Relaxed structures: amorphous B70P30 oxide

A learned potential made each cell by melting and quenching, and DFT then relaxed it at 0 K.

A cell of the glass, with its volume free (B25O65P11), relaxed in r2SCAN+rVV10:
101
Lattice="10.7511 0 0 0 10.7511 0 0 0 10.7511" pbc="T T T"
O 8.577 3.752 0.401
O 2.302 7.716 0.43
O 5.188 0.079 0.53
O 7.729 1.335 0.454
O 3.875 5.656 0.602
P 2.513 6.142 0.663
O 9.971 6.254 0.726
O 2.796 0.441 0.887
P 5.87 9.544 0.875
O 0.141 9.546 1.022
P 8.215 2.489 1.186
O 8.447 7.943 1.41
B 9.111 6.761 1.637
O 4.894 8.597 1.624
O 7.031 9.787 1.834
O 1.765 5.845 1.993
B 8.262 9.136 2.009
B 10.398 10.198 2.127
B 3.037 0.548 2.21
O 9.347 2.195 2.209
O 7.062 3.08 2.199
B 10.663 1.852 2.42
O 0.806 2.871 2.548
B 3.888 8.943 2.513
O 0.308 0.565 2.583
O 8.753 5.967 2.685
O 9.196 9.855 2.668
O 2.904 1.713 2.912
B 2.133 2.825 2.882
O 3.522 10.18 2.884
O 3.326 7.823 3.054
B 2.203 5.286 3.203
O 2.654 4.027 3.332
B 7.656 6.221 3.454
P 6.867 3.597 3.633
O 6.789 5.138 3.664
O 0.906 8.328 3.724
O 7.379 7.431 3.955
O 5.481 3.133 4.061
P 2.152 7.698 4.093
O 2.167 6.133 4.299
O 7.953 3.039 4.517
O 5.249 7.928 4.961
B 6.72 7.678 5.217
B 4.801 3.056 5.309
O 2.822 8.242 5.438
O 4.359 10.191 5.529
O 4.348 1.803 5.551
O 9.773 9.08 5.646
P 4.282 8.693 5.843
O 7.19 8.953 5.813
B 8.183 3.288 5.992
O 4.534 4.212 5.969
O 6.856 6.533 6.087
O 8.419 4.687 6.173
B 4.469 0.653 6.261
P 8.545 9.531 6.267
O 8.276 0.298 6.358
B 8.012 5.911 6.44
O 9.231 2.483 6.474
O 6.878 2.872 6.676
B 9.117 1.253 7.017
B 4.72 4.966 7.104
O 8.957 6.694 7.185
O 4.456 8.422 7.311
O 3.963 6.055 7.36
O 4.653 0.546 7.568
O 8.568 9.079 7.9
O 3.473 2.641 7.972
O 5.729 4.616 8.025
O 9.689 0.822 8.141
P 6.573 3.299 8.136
B 4.056 7.229 8.153
O 1.536 4.186 8.279
P 8.637 7.616 8.345
O 1.182 1.602 8.439
B 4.451 1.579 8.542
P 2.129 2.727 8.665
O 2.675 7.626 8.686
O 5.73 2.255 8.833
O 7.829 3.565 8.878
O 7.264 7.196 8.907
B 10.459 1.487 9.135
O 4.947 7.239 9.277
O 9.54 5.09 9.429
O 10.086 2.786 9.527
O 9.683 7.453 9.45
B 6.136 7.73 9.521
B 1.682 4.462 9.631
O 3.78 1.172 9.688
B 9.09 3.729 9.737
O 1.15 9.361 9.652
P 2.453 8.585 9.841
O 3.605 9.531 10.044
B 9.76 6.176 10.139
O 2.19 3.282 10.18
O 10.67 0.609 10.281
O 1.528 5.634 10.281
O 6.415 8.763 10.419
B 3.787 0.199 10.639
B 0.393 10.163 10.574

A cell of the glass, with its volume free (B25O65P11), relaxed in r2SCAN+rVV10:
101
Lattice="10.7946 0 0 0 10.7946 0 0 0 10.7946" pbc="T T T"
O 1.764 0.31 0.178
P 7.425 5.658 0.536
O 10.377 8.154 0.462
O 8.804 6.302 0.576
O 7.556 4.191 0.895
P 7.652 9.424 0.885
O 8.544 10.669 0.957
P 3.504 8.175 1.081
B 1.166 0.909 1.247
B 4.475 1.404 1.192
O 4.121 6.797 1.265
B 9.411 7.439 1.253
O 1.949 8.045 1.273
O 4.476 2.793 1.426
O 6.266 9.569 1.435
O 6.486 6.379 1.491
O 10.7 0.588 1.561
O 8.369 8.332 1.705
B 9.474 0.159 1.996
O 1.896 1.842 2.002
O 8.764 2.53 2.038
O 3.964 9.241 2.045
O 4.952 0.634 2.157
O 0.139 3.425 2.199
B 7.827 3.528 2.174
B 5.151 6.308 2.163
B 5.235 10.052 2.42
O 4.809 4.92 2.505
O 10.166 6.924 2.452
B 1.343 2.945 2.557
P 5.132 3.46 2.649
O 6.59 3.1 2.745
B 9.915 2.66 2.754
O 8.404 4.556 3.244
O 5.178 7.137 3.313
O 9.147 10.746 3.27
O 2.051 3.65 3.567
O 5.588 9.901 3.768
O 10.145 2.044 3.932
O 4.536 2.934 3.946
P 10.349 6.792 3.915
O 0.426 5.472 4.057
B 9.204 0.954 4.337
B 6.07 7.065 4.297
O 7.861 1.507 4.529
O 6.634 5.778 4.532
P 8.039 5.2 4.558
O 8.997 6.476 4.624
O 0.166 7.95 4.63
P 1.566 4.589 4.662
B 6.078 9.418 4.914
O 2.77 5.525 4.973
O 6.463 8.079 5.079
B 4.826 2.681 5.3
O 9.703 0.352 5.594
B 7.28 1.786 5.694
B 2.487 6.668 5.743
O 6.013 2.354 5.805
O 8.251 4.398 5.814
O 3.38 7.733 5.779
O 1.007 3.891 5.858
O 3.667 2.861 6.017
O 6.171 10.2 6.034
B 0.493 7.958 6.193
O 1.289 6.721 6.332
O 1.385 9.117 6.351
B 0.778 2.751 6.712
O 3.55 10.196 6.681
O 10.283 2.416 6.842
P 2.831 8.876 6.754
O 7.954 1.557 6.904
P 9.448 1.028 6.967
O 10.183 8.061 6.988
B 3.2 2.168 7.102
B 8.209 5.074 7.232
O 1.827 2.183 7.331
O 9.337 5.883 7.323
O 6.856 5.775 7.396
B 6.314 9.919 7.385
B 9.436 7.187 7.697
O 7.419 9.236 7.797
O 4.019 1.426 7.858
B 4.117 0.051 7.967
O 3.071 8.244 8.128
O 9.765 0.277 8.168
O 7.959 4.069 8.302
O 5.358 10.281 8.28
P 6.588 4.786 8.585
O 5.328 4.092 8.754
O 8.798 7.662 8.831
B 7.944 8.697 8.916
O 3.035 10.416 9.117
B 2.771 8.937 9.368
O 1.404 8.7 9.742
O 6.856 5.746 9.905
O 7.496 9.076 10.201
B 2.945 0.388 10.311
O 3.729 8.541 10.404
O 1.093 6.234 10.457
O 4.04 1.014 10.755
P 0.964 7.643 10.785

A cell of the glass, with its volume free (B25O65P11), relaxed in r2SCAN+rVV10:
101
Lattice="10.6242 0 0 0 10.6242 0 0 0 10.6242" pbc="T T T"
O 5.832 4.214 0.17
O 3.311 8.179 0.229
B 7.844 1.136 0.346
O 10.473 6.01 0.545
B 7.29 7.858 0.557
O 6.756 6.515 0.732
B 1.253 0.462 0.763
O 2.743 5.99 0.819
O 8.779 7.8 0.835
P 2.488 4.491 0.885
O 4.635 0.601 1.045
O 1.951 9.952 1.032
O 6.76 8.862 1.368
O 8.093 1.454 1.64
O 0.515 1.125 1.739
O 3.534 3.876 1.894
O 1.145 4.39 1.851
P 10.491 5.23 1.882
O 9.284 4.335 2.041
B 4.796 0.934 2.351
O 5.72 1.865 2.702
B 6.486 8.687 2.678
B 8.469 2.059 2.758
B 10.527 0.802 2.873
O 7.511 5.537 3.093
O 10.59 6.207 3.073
O 3.929 0.354 3.232
O 7.687 3.127 3.335
B 8.388 4.489 3.326
O 6.191 7.477 3.267
O 9.58 1.645 3.435
P 3.849 4.261 3.42
O 5.379 4.06 3.544
O 6.38 9.783 3.511
B 6.125 2.816 3.61
O 0.209 10.246 3.558
O 3.33 5.549 3.842
B 6.867 6.445 3.825
O 3.182 2.991 4.071
O 9.043 8.477 4.066
O 9.285 4.738 4.436
B 10.148 5.764 4.366
B 3.949 0.254 4.573
P 10.045 9.394 4.586
B 5.934 9.541 4.785
O 6.102 2.281 5.028
B 2.921 2.332 5.234
O 6.877 6.336 5.231
O 4.782 10.041 5.267
O 3.124 1.013 5.351
O 0.105 6.346 5.443
O 0.555 8.73 5.434
O 9.394 10.461 5.593
O 6.707 8.782 5.663
B 0.754 7.439 5.896
O 0.657 1.386 6.176
O 8.879 2.209 6.207
O 4.736 4.009 6.182
P 6.432 7.39 6.282
O 2.479 2.997 6.379
P 5.905 3.016 6.358
P 9.834 1.066 6.471
O 7.15 3.748 6.816
O 1.631 7.353 6.945
O 5.198 7.159 7
B 3.566 4.015 7.078
O 2.95 5.297 7.056
B 1.511 2.144 7.283
B 8.449 3.212 7.304
O 7.733 7.348 7.307
O 5.483 1.97 7.434
O 9.342 4.321 7.44
B 0.007 4.2 7.804
O 9.65 0.568 7.929
P 1.992 6.143 7.87
O 2.213 1.178 7.987
O 0.653 3.029 7.951
O 0.668 5.408 8.122
O 3.875 3.486 8.321
B 4.605 2.367 8.498
O 8.318 2.478 8.533
P 7.65 7.019 8.804
B 8.939 1.342 8.889
O 6.8 5.756 9.009
O 2.503 6.715 9.134
B 2.063 0.53 9.17
O 9.117 6.699 9.234
O 2.722 9.968 9.391
O 4.499 1.638 9.611
O 7.177 8.181 9.668
O 4.658 6.376 10.015
O 8.909 0.849 10.149
O 0.296 8.264 10.089
O 1.239 1.038 10.154
O 2.258 3.718 10.315
O 6.623 1.072 10.415
P 5.903 5.617 10.425
B 3.327 6.875 10.381
P 9.879 7.36 10.51
B 5.284 1.124 10.59
B 2.651 9.332 10.616

A cell of the glass, with its volume free (B26O64P10), relaxed in r2SCAN+rVV10:
100
Lattice="10.6859 0 0 0 10.6859 0 0 0 10.6859" pbc="T T T"
O 3.999 7.615 0.068
O 0.022 1.575 0.199
B 0.752 0.459 0.364
B 4.625 6.552 0.513
B 7.828 1.646 0.695
O 4.065 0.837 0.952
B 10.138 2.42 1.112
O 1.04 7.221 1.077
O 8.78 2.381 1.294
O 6.642 1.5 1.389
P 8.103 6.863 1.376
O 0.924 10.579 1.609
O 6.902 7.901 1.666
O 4.899 6.453 1.88
O 9.36 7.49 1.856
B 3.962 1.672 2.039
O 0.244 3.083 1.972
O 7.643 5.552 2.003
O 10.525 5.396 2.071
B 0.144 6.79 2.112
O 2.95 2.55 2.222
B 0.602 4.332 2.367
O 4.825 8.849 2.636
B 6.294 1.636 2.681
P 5.698 7.515 2.66
B 1.388 10.428 2.844
O 4.97 1.624 2.998
O 1.804 4.477 3.045
O 2.805 10.196 2.996
B 2.873 3.652 3.087
O 6.076 4.305 3.126
B 7.258 4.988 3.242
O 0.526 7.289 3.382
O 7.199 1.823 3.711
P 3.791 9.316 3.741
O 3.886 3.942 3.949
O 6.116 7.08 3.98
O 0.709 10.55 3.992
B 5.207 3.863 4.094
O 3.1 8.056 4.246
O 8.053 5.05 4.302
O 9.292 9.48 4.278
O 6.92 9.766 4.516
B 10.107 10.58 4.479
B 0.093 7.089 4.634
O 4.527 10.109 4.78
B 8.142 9.482 5.019
O 9.577 6.686 5.106
O 9.579 0.891 5.191
P 6.816 2.134 5.211
O 5.766 3.269 5.239
O 10.349 3.264 5.211
B 8.415 5.998 5.254
B 5.876 10.21 5.403
O 1.034 7.448 5.63
P 2.573 7.357 5.676
O 6.117 0.917 5.795
B 9.514 2.154 5.815
O 3.198 6.061 5.788
O 8.068 2.563 5.902
O 7.531 6.24 6.247
O 8.277 9.209 6.399
O 1.811 2.854 6.509
P 0.309 3.442 6.641
O 2.978 8.488 6.625
O 5.814 9.433 6.655
O 10.104 2.25 7.176
O 0.344 4.741 7.291
O 3.844 2.103 7.421
P 7.106 9.133 7.418
B 2.447 2.227 7.515
B 7.47 6.393 7.632
O 1.902 10.301 7.66
B 2.732 9.226 7.774
O 6.268 2.488 8.11
O 7.062 7.793 8.088
O 6.388 5.53 8.225
O 8.715 6.069 8.253
P 4.866 2.714 8.413
O 4.346 4.226 8.443
O 4.134 6.72 8.491
O 7.414 10.198 8.476
O 1.832 1.734 8.632
B 1.616 0.393 8.771
P 5.027 5.579 8.841
O 3.376 8.957 8.916
B 6.939 0.308 9.518
O 1.998 7.131 9.543
B 3.316 7.656 9.478
P 9.259 5.833 9.648
O 10.42 6.817 9.798
O 5.633 0.202 9.899
O 4.443 2.268 9.859
O 1.242 10.505 9.946
O 7.907 1.007 10.177
O 9.411 4.479 10.152
O 5.127 5.509 10.417
B 0.982 7.053 10.421
B 4.759 1.067 10.495
O 8.06 6.645 10.542

A cell of the glass, with its volume free (B25O65P11), relaxed in r2SCAN+rVV10:
101
Lattice="10.6204 0 0 0 10.6204 0 0 0 10.6204" pbc="T T T"
O 5.3 5.247 0.074
O 6.873 9.126 0.068
B 7.245 10.512 0.336
O 8.567 5.942 0.38
O 0.447 6.255 0.377
O 1.295 8.545 0.372
B 4.539 4.144 0.705
P 0.808 1.737 0.86
B 8.685 4.451 0.907
O 6.091 0.587 1.003
O 0.97 3.269 0.999
O 4.494 8.541 0.954
O 3.241 4.585 1.129
O 9.972 1.387 1.207
P 1.085 7.373 1.341
O 7.454 4.114 1.458
O 2.474 6.846 1.671
O 8.045 10.616 1.676
O 1.784 1.076 1.806
B 0.414 4.188 1.838
O 9.727 4.429 1.858
O 10.241 9.799 2.003
B 9.478 0.328 2.1
O 5.302 3.869 2.063
B 6.783 0.432 2.167
O 3.866 2.107 2.328
P 2.764 5.392 2.339
B 6.569 4.468 2.356
O 0.157 7.592 2.502
O 1.294 4.938 2.624
B 4.857 2.753 2.873
B 2.741 1.469 2.974
B 0.217 9.092 3.071
O 1.584 9.281 3.286
O 6.493 0.457 3.463
O 9.363 0.898 3.471
O 6.715 5.24 3.453
O 3.641 5.585 3.478
O 3.169 0.335 3.712
O 2.117 2.457 3.853
O 5.585 2.558 4.012
B 2.36 9.972 4.165
O 10.045 9.297 4.347
B 6.153 1.369 4.439
O 6.216 7.33 4.422
B 6.411 5.96 4.524
P 9.762 0.138 4.75
B 2.516 2.72 5.123
O 0.377 0.844 5.314
O 4.494 8.93 5.286
O 3.312 3.826 5.435
P 5.856 8.398 5.503
O 2.297 9.665 5.511
O 6.993 9.347 5.613
O 6.468 1.129 5.723
O 1.268 4.91 5.704
O 8.727 0.284 5.828
B 2.657 4.954 5.772
O 6.455 5.401 5.822
B 7.336 0.102 6.224
O 2.195 1.982 6.24
O 3.272 6.077 6.287
B 3.36 9.31 6.332
B 0.516 5.783 6.441
B 1.161 1.134 6.458
O 9.808 5.493 6.591
B 2.498 7.078 6.865
O 5.786 7.566 6.871
O 1.132 6.881 7.012
P 6.49 6.214 7.143
O 4.024 10.448 7.105
O 3.09 8.251 7.222
O 7.889 6.573 7.579
O 0.825 0.728 7.684
B 9.025 5.569 7.725
O 7.314 10.586 7.657
O 8.238 4.331 8.01
O 5.641 5.467 8.193
O 8.546 1.959 8.284
P 4.023 0.118 8.587
B 7.904 0.71 8.594
O 4.852 1.422 8.78
O 9.866 5.957 8.873
B 1.175 0.453 9.024
P 8.076 3.22 9.034
O 2.661 0.075 9.213
O 3.393 6.16 9.23
O 6.566 3.023 9.34
O 4.909 9.67 9.292
O 0.271 10.008 9.437
P 4.814 6.079 9.498
B 5.291 2.471 9.588
O 5.662 7.393 9.609
O 7.884 0.526 9.923
O 1.035 1.566 9.98
P 9.705 6.569 10.234
O 9.676 8.107 10.175
B 0.21 8.977 10.211
O 8.871 3.568 10.291
O 4.468 3.02 10.474
P 5.406 8.728 10.468

A cell of the glass, with its volume free (B25O65P11), relaxed in r2SCAN+rVV10:
101
Lattice="10.6615 0 0 0 10.6615 0 0 0 10.6615" pbc="T T T"
O 7.851 4.307 0.254
O 2.753 7.406 0.335
O 6.062 10.378 0.369
O 3.827 4.472 0.511
O 8.679 6.646 0.486
O 0.392 8.129 0.721
P 7.857 7.981 0.773
O 8.922 9.06 1.007
P 8.572 5.224 1.241
P 1.606 7.314 1.326
O 1.214 5.86 1.359
O 9.904 4.637 1.532
O 5.659 5.863 1.471
B 10.198 8.844 1.567
O 5.201 1.636 1.669
P 5.669 0.158 1.763
P 4.407 4.998 1.863
O 7.042 7.744 2.025
O 4.468 9.942 2.213
B 0.522 4.972 2.305
O 7.792 5.492 2.506
B 6.568 6.364 2.518
O 1.172 3.77 2.572
O 5.004 3.784 2.619
O 1.929 8.008 2.628
O 6.832 0.05 2.73
B 5.527 2.547 2.724
O 3.453 5.704 2.708
O 10.485 9.197 2.802
O 1.242 1.473 3.191
B 0.689 2.731 3.316
O 0.12 5.808 3.485
B 1.054 8.855 3.522
B 4.482 9.353 3.501
O 4.434 8.053 3.626
O 8.551 1.447 3.695
O 6.307 2.198 3.726
O 6.099 6.393 3.814
B 7.194 1.074 3.86
O 1.779 9.947 4.014
B 1.605 0.623 4.208
O 10.315 2.959 4.186
B 4.958 6.956 4.264
B 9.157 2.325 4.532
O 4.707 10.252 4.52
O 0.682 7.953 4.675
P 0.337 6.486 4.816
O 6.968 0.382 5.151
O 1.897 1.215 5.408
O 4.335 6.474 5.378
O 1.427 5.761 5.626
O 9.654 6.386 5.559
P 5.843 10.108 5.597
O 8.555 2.615 5.738
O 4.996 4.01 5.801
O 6.247 8.761 5.964
P 4.564 5.283 6.345
B 2.124 1.007 6.723
B 8.901 6.767 6.654
O 5.052 0.266 6.755
O 7.702 6.164 6.759
B 8.993 3.059 6.928
B 1.883 5.436 6.91
O 10.054 3.901 7.083
O 3.201 5.263 7.124
O 3.441 8.302 7.062
O 10.311 1.032 7.313
O 1.977 10.378 7.297
O 2.538 2.033 7.486
O 5.478 5.813 7.527
O 9.303 7.715 7.554
O 0.976 8.157 7.608
B 6.82 5.859 7.744
P 2.352 8.971 7.744
B 10.35 8.481 7.929
O 8.177 2.821 8.042
O 1.069 5.212 7.976
B 0.247 4.118 8.122
P 5.237 0.423 8.283
B 7.563 1.667 8.339
O 6.198 1.624 8.448
P 9.798 0.43 8.553
O 8.225 0.489 8.628
O 10.101 9.58 8.742
O 5.845 9.778 8.759
B 2.977 1.987 8.857
O 3.967 0.76 8.986
O 7.32 5.545 8.989
O 3.695 3.156 9.196
O 0.3 3.355 9.247
O 2.559 9.03 9.31
B 0.669 2.096 9.625
O 10.274 1.14 9.848
O 1.905 1.632 9.756
O 5.768 3.958 9.916
B 6.905 4.633 9.901
B 4.408 3.833 10.068
B 5.842 9.229 10.101
O 7.054 8.334 10.207
B 3.386 8.361 10.188
O 4.686 8.488 10.399
